Relaxed structures from a DFT study of S at the Σ3 (112)[1-10] symmetric tilt grain boundary in fcc Ir

They can include metastable forms and reference structures, such as a clean host or a free molecule. Learned potentials proposed many of the starting structures, and made any amorphous part.

A slab (128 Ir and 1 S atoms), relaxed in r2SCAN with the first 16 atoms held:
129
Lattice="5.4376 6.6597 0 -5.4376 6.6597 0 0 0 37.24" pbc="T T F"
Ir -2.042 2.775 17.245
Ir 0.677 2.776 17.245
Ir -2.042 9.435 17.245
Ir 0.677 9.435 17.245
Ir -3.402 4.942 18.081
Ir -0.683 4.942 18.081
Ir 2.036 4.942 18.081
Ir -0.683 11.602 18.081
Ir -0.683 1.612 19.157
Ir -3.402 8.273 19.157
Ir -0.683 8.272 19.157
Ir 2.036 8.272 19.157
Ir -4.761 6.105 19.993
Ir -2.042 6.105 19.993
Ir 0.677 6.106 19.993
Ir 3.396 6.105 19.993
S -3.406 6.155 5.046
Ir -1.985 5.051 6.434
Ir 0.612 11.71 6.432
Ir 0.689 5.089 6.498
Ir 3.377 5.089 6.498
Ir -3.404 7.265 7.122
Ir -0.646 7.238 7.223
Ir 2.033 7.228 7.211
Ir 4.713 7.237 7.223
Ir -2.048 2.782 7.837
Ir 0.671 2.767 7.846
Ir -2.044 9.427 7.845
Ir 0.678 9.441 7.837
Ir -3.405 4.974 8.728
Ir -0.699 4.989 8.719
Ir 2.032 4.988 8.717
Ir -0.673 11.649 8.718
Ir -4.753 7.24 9.501
Ir -2.056 7.241 9.501
Ir 0.665 7.237 9.53
Ir 3.4 7.237 9.531
Ir -0.684 2.789 10.23
Ir 2.034 2.788 10.234
Ir -0.688 9.449 10.23
Ir 2.033 9.443 10.236
Ir -2.04 4.997 11.04
Ir 0.67 11.657 11.04
Ir 0.682 4.992 11.06
Ir 3.386 4.992 11.06
Ir -3.403 7.21 11.847
Ir 2.034 7.217 11.844
Ir -0.684 7.212 11.857
Ir 4.752 7.212 11.856
Ir -2.044 2.789 12.584
Ir 0.674 2.783 12.583
Ir -2.042 9.443 12.583
Ir 0.676 9.449 12.583
Ir -3.404 5.006 13.406
Ir -0.689 5.005 13.409
Ir 2.034 5.007 13.409
Ir -0.68 11.665 13.409
Ir -4.76 7.215 14.215
Ir -2.044 7.215 14.215
Ir 0.675 7.216 14.213
Ir 3.397 7.216 14.214
Ir -0.684 2.771 14.918
Ir 2.035 2.77 14.918
Ir -0.683 9.431 14.918
Ir 2.035 9.432 14.919
Ir -2.04 5.003 15.782
Ir 0.678 5.004 15.78
Ir 3.395 5.004 15.78
Ir 0.676 11.662 15.782
Ir -3.402 7.196 16.608
Ir -0.684 7.197 16.609
Ir 2.036 7.197 16.603
Ir 4.756 7.197 16.609
Ir -0.683 3.867 20.628
Ir 2.036 3.867 20.629
Ir -0.683 10.527 20.628
Ir 2.036 10.527 20.629
Ir 0.677 1.673 21.456
Ir -2.042 8.333 21.456
Ir 0.677 8.334 21.456
Ir 3.396 8.333 21.456
Ir -3.402 6.102 22.32
Ir -0.684 6.102 22.321
Ir 2.035 6.102 22.321
Ir 4.754 6.102 22.321
Ir -2.042 3.886 23.022
Ir 0.676 3.886 23.022
Ir -2.042 10.546 23.022
Ir 0.676 10.545 23.022
Ir -0.685 1.677 23.829
Ir -3.404 8.337 23.829
Ir -0.685 8.337 23.829
Ir 2.034 8.337 23.829
Ir -4.762 6.118 24.653
Ir -2.043 6.118 24.653
Ir 0.676 6.118 24.653
Ir 3.395 6.118 24.653
Ir -0.684 3.882 25.384
Ir 2.034 3.882 25.385
Ir -0.684 10.542 25.384
Ir 2.034 10.542 25.385
Ir 0.675 1.663 26.197
Ir -2.044 8.323 26.197
Ir 0.675 8.323 26.197
Ir 3.394 8.323 26.197
Ir -3.404 6.118 27.006
Ir -0.685 6.117 27.006
Ir 2.034 6.118 27.007
Ir 4.752 6.117 27.006
Ir -2.045 3.913 27.711
Ir 0.673 3.913 27.711
Ir -2.045 10.573 27.711
Ir 0.674 10.573 27.711
Ir -0.686 1.656 28.523
Ir -3.405 8.316 28.523
Ir -0.686 8.316 28.523
Ir 2.033 8.316 28.523
Ir -4.763 6.099 29.403
Ir -2.045 6.099 29.403
Ir 0.674 6.099 29.403
Ir 3.393 6.099 29.403
Ir -0.685 3.899 30.028
Ir 2.034 3.9 30.028
Ir -0.685 10.559 30.028
Ir 2.034 10.559 30.029
Ir 0.674 1.769 30.744
Ir -2.045 8.429 30.744
Ir 0.674 8.429 30.744
Ir 3.393 8.429 30.744

A slab (128 Ir and 1 S atoms), relaxed in r2SCAN with the first 16 atoms held:
129
Lattice="5.4376 6.6597 0 -5.4376 6.6597 0 0 0 37.24" pbc="T T F"
Ir -2.042 2.775 17.245
Ir 0.677 2.776 17.245
Ir -2.042 9.435 17.245
Ir 0.677 9.435 17.245
Ir -3.402 4.942 18.081
Ir -0.683 4.942 18.081
Ir 2.036 4.942 18.081
Ir -0.683 11.602 18.081
Ir -0.683 1.612 19.157
Ir -3.402 8.273 19.157
Ir -0.683 8.272 19.157
Ir 2.036 8.272 19.157
Ir -4.761 6.105 19.993
Ir -2.042 6.105 19.993
Ir 0.677 6.106 19.993
Ir 3.396 6.105 19.993
Ir -2.045 5.097 6.496
Ir 0.674 5.097 6.496
Ir 3.393 5.097 6.496
Ir 0.674 11.757 6.496
Ir -3.404 7.227 7.211
Ir -0.685 7.227 7.211
Ir 2.033 7.227 7.212
Ir 4.752 7.227 7.211
Ir -2.045 2.767 7.837
Ir 0.674 2.767 7.837
Ir -2.045 9.426 7.837
Ir 0.674 9.426 7.837
Ir -3.405 4.983 8.716
Ir -0.686 4.983 8.716
Ir 2.033 4.983 8.716
Ir -0.686 11.643 8.716
Ir -4.764 7.241 9.529
Ir -2.045 7.241 9.529
Ir 0.674 7.241 9.529
Ir 3.392 7.241 9.529
Ir -0.685 2.785 10.233
Ir 2.034 2.785 10.233
Ir -0.685 9.445 10.233
Ir 2.033 9.445 10.232
Ir -2.044 4.991 11.042
Ir 0.675 4.991 11.042
Ir 3.394 4.991 11.042
Ir 0.675 11.65 11.042
Ir -3.403 7.21 11.854
Ir -0.684 7.21 11.855
Ir 2.034 7.21 11.855
Ir 4.753 7.21 11.855
Ir -2.043 2.787 12.585
Ir 0.676 2.787 12.585
Ir -2.043 9.447 12.585
Ir 0.676 9.446 12.585
Ir -3.404 5.006 13.41
Ir -0.685 5.006 13.409
Ir 2.034 5.006 13.41
Ir -0.685 11.665 13.41
Ir -4.761 7.215 14.217
Ir -2.042 7.215 14.217
Ir 0.677 7.214 14.217
Ir 3.395 7.214 14.217
Ir -0.683 2.771 14.918
Ir 2.035 2.771 14.918
Ir -0.684 9.431 14.918
Ir 2.035 9.431 14.918
Ir -2.042 5.003 15.782
Ir 0.677 5.003 15.782
Ir 3.396 5.002 15.782
Ir 0.677 11.662 15.782
Ir -3.402 7.196 16.61
Ir -0.683 7.196 16.61
Ir 2.036 7.196 16.61
Ir 4.755 7.196 16.61
Ir -0.682 3.867 20.629
Ir 2.036 3.868 20.635
Ir -0.683 10.526 20.629
Ir 2.036 10.528 20.63
Ir 0.675 1.672 21.457
Ir -2.039 8.332 21.457
Ir 0.682 8.335 21.459
Ir 3.392 8.334 21.459
Ir -3.402 6.102 22.32
Ir -0.684 6.103 22.319
Ir 2.036 6.102 22.318
Ir 4.755 6.102 22.319
Ir -2.043 3.887 23.023
Ir 0.677 3.885 23.023
Ir -2.042 10.545 23.023
Ir 0.677 10.547 23.022
Ir -0.679 1.677 23.831
Ir -3.403 8.337 23.83
Ir -0.69 8.337 23.831
Ir 2.034 8.337 23.836
Ir -4.762 6.119 24.654
Ir -2.043 6.119 24.654
Ir 0.675 6.114 24.651
Ir 3.396 6.114 24.65
Ir -0.683 3.879 25.386
Ir 2.035 3.879 25.385
Ir -0.686 10.539 25.387
Ir 2.035 10.551 25.392
Ir 0.673 1.667 26.204
Ir -2.042 8.326 26.204
Ir 0.685 8.326 26.173
Ir 3.383 8.325 26.173
Ir -3.405 6.12 27.009
Ir -0.679 6.122 26.998
Ir 2.034 6.122 27
Ir 4.747 6.122 26.999
Ir -2.043 3.913 27.717
Ir 0.676 3.91 27.718
Ir -2.047 10.57 27.718
Ir 0.672 10.573 27.717
Ir -0.676 1.656 28.523
Ir -3.404 8.315 28.531
Ir -0.695 8.316 28.521
Ir 2.032 8.319 28.531
Ir -4.773 6.104 29.378
Ir -2.036 6.104 29.378
Ir 0.67 6.094 29.395
Ir 3.397 6.096 29.397
Ir -0.683 3.883 30.029
Ir 2.033 3.939 30.015
Ir -0.689 10.541 30.03
Ir 2.034 10.56 30.031
Ir 0.686 8.423 30.741
Ir 3.38 8.421 30.742
Ir 0.635 1.738 30.845
Ir -2.006 8.394 30.843
S -3.404 8.175 32.534

A slab (128 Ir and 1 S atoms), relaxed in r2SCAN with the first 16 atoms held:
129
Lattice="5.4376 6.6597 0 -5.4376 6.6597 0 0 0 37.24" pbc="T T F"
Ir -2.042 2.775 17.245
Ir 0.677 2.776 17.245
Ir -2.042 9.435 17.245
Ir 0.677 9.435 17.245
Ir -3.402 4.942 18.081
Ir -0.683 4.942 18.081
Ir 2.036 4.942 18.081
Ir -0.683 11.602 18.081
Ir -0.683 1.612 19.157
Ir -3.402 8.273 19.157
Ir -0.683 8.272 19.157
Ir 2.036 8.272 19.157
Ir -4.761 6.105 19.993
Ir -2.042 6.105 19.993
Ir 0.677 6.106 19.993
Ir 3.396 6.105 19.993
S 2.031 3.316 5.837
Ir -2.043 5.071 6.494
Ir 0.654 5.1 6.463
Ir 3.409 5.099 6.464
Ir 0.672 11.73 6.494
Ir -3.404 7.159 7.197
Ir -0.679 7.223 7.206
Ir 2.033 7.236 7.206
Ir 4.745 7.222 7.204
Ir -2.045 2.751 7.838
Ir 0.673 2.762 7.822
Ir -2.045 9.422 7.825
Ir 0.672 9.411 7.838
Ir -3.406 4.975 8.715
Ir -0.685 4.992 8.716
Ir -0.688 11.653 8.717
Ir 2.032 4.991 8.751
Ir -4.769 7.248 9.515
Ir -2.042 7.247 9.516
Ir 0.674 7.239 9.526
Ir 3.391 7.239 9.526
Ir -0.683 2.79 10.225
Ir 2.033 2.782 10.247
Ir -0.687 9.45 10.225
Ir 2.034 9.448 10.234
Ir -2.045 4.989 11.042
Ir 0.672 4.993 11.047
Ir 3.396 4.993 11.046
Ir 0.675 11.651 11.042
Ir -3.403 7.21 11.848
Ir -0.686 7.21 11.854
Ir 2.034 7.208 11.853
Ir 4.754 7.21 11.853
Ir -2.048 2.783 12.591
Ir 0.673 2.785 12.583
Ir -2.04 9.445 12.583
Ir 0.681 9.443 12.591
Ir -3.404 5.006 13.41
Ir -0.684 5.003 13.407
Ir 2.034 5.005 13.412
Ir -0.686 11.663 13.407
Ir -4.762 7.214 14.214
Ir -2.042 7.213 14.213
Ir 0.675 7.214 14.214
Ir 3.396 7.214 14.215
Ir -0.683 2.77 14.917
Ir 2.035 2.771 14.917
Ir -0.684 9.431 14.917
Ir 2.035 9.431 14.918
Ir -2.043 5.004 15.784
Ir 0.677 5.003 15.781
Ir 3.396 5.002 15.781
Ir 0.677 11.664 15.784
Ir -3.402 7.196 16.609
Ir -0.683 7.198 16.607
Ir 2.036 7.198 16.609
Ir 4.754 7.198 16.606
Ir -0.683 3.867 20.629
Ir 2.036 3.866 20.629
Ir -0.683 10.526 20.629
Ir 2.036 10.527 20.628
Ir 0.677 1.673 21.456
Ir -2.042 8.333 21.456
Ir 0.677 8.333 21.456
Ir 3.396 8.333 21.456
Ir -3.402 6.101 22.32
Ir -0.683 6.101 22.32
Ir 2.035 6.101 22.32
Ir 4.754 6.101 22.32
Ir -2.042 3.885 23.022
Ir 0.676 3.885 23.022
Ir -2.042 10.544 23.022
Ir 0.676 10.544 23.022
Ir -0.685 1.676 23.829
Ir -3.404 8.336 23.829
Ir -0.685 8.336 23.829
Ir 2.034 8.336 23.829
Ir -4.762 6.117 24.653
Ir -2.043 6.117 24.653
Ir 0.676 6.117 24.653
Ir 3.395 6.117 24.653
Ir -0.684 3.88 25.384
Ir 2.034 3.88 25.384
Ir -0.684 10.54 25.384
Ir 2.034 10.54 25.384
Ir 0.675 1.661 26.196
Ir -2.044 8.321 26.196
Ir 0.675 8.321 26.196
Ir 3.394 8.321 26.196
Ir -3.404 6.115 27.006
Ir -0.685 6.115 27.006
Ir 2.034 6.115 27.006
Ir 4.752 6.115 27.006
Ir -2.045 3.911 27.71
Ir 0.674 3.911 27.71
Ir -2.045 10.571 27.71
Ir 0.673 10.571 27.71
Ir -0.686 1.653 28.522
Ir -3.405 8.313 28.522
Ir -0.686 8.313 28.522
Ir 2.032 8.313 28.522
Ir -4.763 6.097 29.402
Ir -2.045 6.097 29.402
Ir 0.674 6.097 29.402
Ir 3.393 6.097 29.402
Ir -0.685 3.897 30.027
Ir 2.034 3.897 30.027
Ir -0.685 10.557 30.027
Ir 2.033 10.557 30.027
Ir 0.674 1.767 30.743
Ir -2.045 8.427 30.743
Ir 0.674 8.427 30.743
Ir 3.393 8.427 30.743

A slab (127 Ir and 1 S atoms), relaxed in r2SCAN with the first 16 atoms held:
128
Lattice="5.4376 6.6597 0 -5.4376 6.6597 0 0 0 37.24" pbc="T T F"
Ir -2.042 2.775 17.245
Ir 0.677 2.776 17.245
Ir -2.042 9.435 17.245
Ir 0.677 9.435 17.245
Ir -3.402 4.942 18.081
Ir -0.683 4.942 18.081
Ir 2.036 4.942 18.081
Ir -0.683 11.602 18.081
Ir -0.683 1.612 19.157
Ir -3.402 8.273 19.157
Ir -0.683 8.272 19.157
Ir 2.036 8.272 19.157
Ir -4.761 6.105 19.993
Ir -2.042 6.105 19.993
Ir 0.677 6.106 19.993
Ir 3.396 6.105 19.993
Ir -2.044 5.1 6.497
Ir 0.674 5.1 6.497
Ir 3.393 5.1 6.497
Ir 0.674 11.76 6.497
Ir -3.404 7.231 7.212
Ir -0.685 7.231 7.212
Ir 2.034 7.231 7.212
Ir 4.752 7.231 7.212
Ir -2.045 2.77 7.837
Ir 0.674 2.77 7.837
Ir -2.045 9.43 7.837
Ir 0.674 9.43 7.837
Ir -3.405 4.986 8.717
Ir -0.686 4.986 8.717
Ir 2.033 4.986 8.717
Ir -0.686 11.646 8.717
Ir -4.764 7.244 9.53
Ir -2.045 7.244 9.53
Ir 0.674 7.244 9.53
Ir 3.393 7.244 9.53
Ir -0.685 2.788 10.233
Ir 2.034 2.788 10.233
Ir -0.685 9.448 10.233
Ir 2.034 9.448 10.233
Ir -2.044 4.993 11.043
Ir 0.675 4.994 11.043
Ir 3.394 4.994 11.043
Ir 0.675 11.653 11.043
Ir -3.403 7.213 11.855
Ir -0.684 7.213 11.855
Ir 2.034 7.213 11.855
Ir 4.753 7.213 11.855
Ir -2.043 2.789 12.586
Ir 0.676 2.789 12.586
Ir -2.043 9.449 12.586
Ir 0.676 9.449 12.586
Ir -3.404 5.008 13.41
Ir -0.685 5.008 13.41
Ir 2.034 5.008 13.41
Ir -0.685 11.667 13.41
Ir -4.761 7.216 14.217
Ir -2.042 7.216 14.217
Ir 0.676 7.216 14.217
Ir 3.395 7.216 14.217
Ir -0.683 2.772 14.918
Ir 2.035 2.773 14.918
Ir -0.683 9.432 14.918
Ir 2.036 9.432 14.918
Ir -2.042 5.004 15.782
Ir 0.677 5.004 15.783
Ir 3.396 5.004 15.783
Ir 0.677 11.663 15.783
Ir -3.402 7.198 16.611
Ir -0.683 7.197 16.61
Ir 2.036 7.197 16.61
Ir 4.755 7.197 16.61
Ir -0.685 3.869 20.631
Ir 2.035 3.868 20.626
Ir -0.684 10.528 20.628
Ir 2.037 10.528 20.629
Ir 0.675 1.676 21.452
Ir -2.045 8.333 21.453
Ir 0.677 8.336 21.453
Ir 3.395 8.33 21.456
Ir -3.406 6.103 22.328
Ir -0.679 6.104 22.328
Ir 2.036 6.101 22.319
Ir 4.753 6.102 22.319
Ir -2.042 3.883 23.021
Ir 0.673 3.886 23.02
Ir -2.045 10.547 23.025
Ir 0.674 10.544 23.019
Ir -0.689 1.673 23.834
Ir -3.407 8.342 23.821
Ir -0.691 8.338 23.822
Ir 2.033 8.334 23.826
Ir -4.76 6.117 24.646
Ir -2.05 6.128 24.648
Ir 0.67 6.12 24.646
Ir 3.396 6.114 24.658
Ir -0.683 3.886 25.387
Ir 2.034 3.888 25.385
Ir -0.687 10.546 25.375
Ir 2.036 10.541 25.379
Ir 0.677 1.666 26.191
Ir -2.044 8.326 26.201
Ir 0.67 8.327 26.185
Ir 3.398 8.315 26.204
Ir -3.402 6.122 26.991
Ir -0.67 6.132 27.008
Ir 2.057 6.113 27.024
Ir 4.748 6.115 27.032
Ir -2.044 3.911 27.708
Ir 0.686 3.939 27.723
Ir -2.039 10.605 27.723
Ir 0.665 10.585 27.708
Ir -0.707 1.623 28.523
Ir -3.407 8.31 28.506
Ir -0.693 8.335 28.504
Ir 2.034 8.306 28.479
Ir -4.743 6.089 29.377
Ir -2.043 6.071 29.405
Ir 0.75 6.091 29.393
Ir 2.019 3.817 30.023
Ir -0.68 3.893 30.014
Ir -0.69 10.583 29.994
Ir 2.038 10.553 30.025
Ir 0.635 1.735 30.714
Ir -2.039 8.412 30.724
Ir 3.385 8.366 30.723
Ir 0.624 8.46 30.748
S 1.965 6.669 31.324
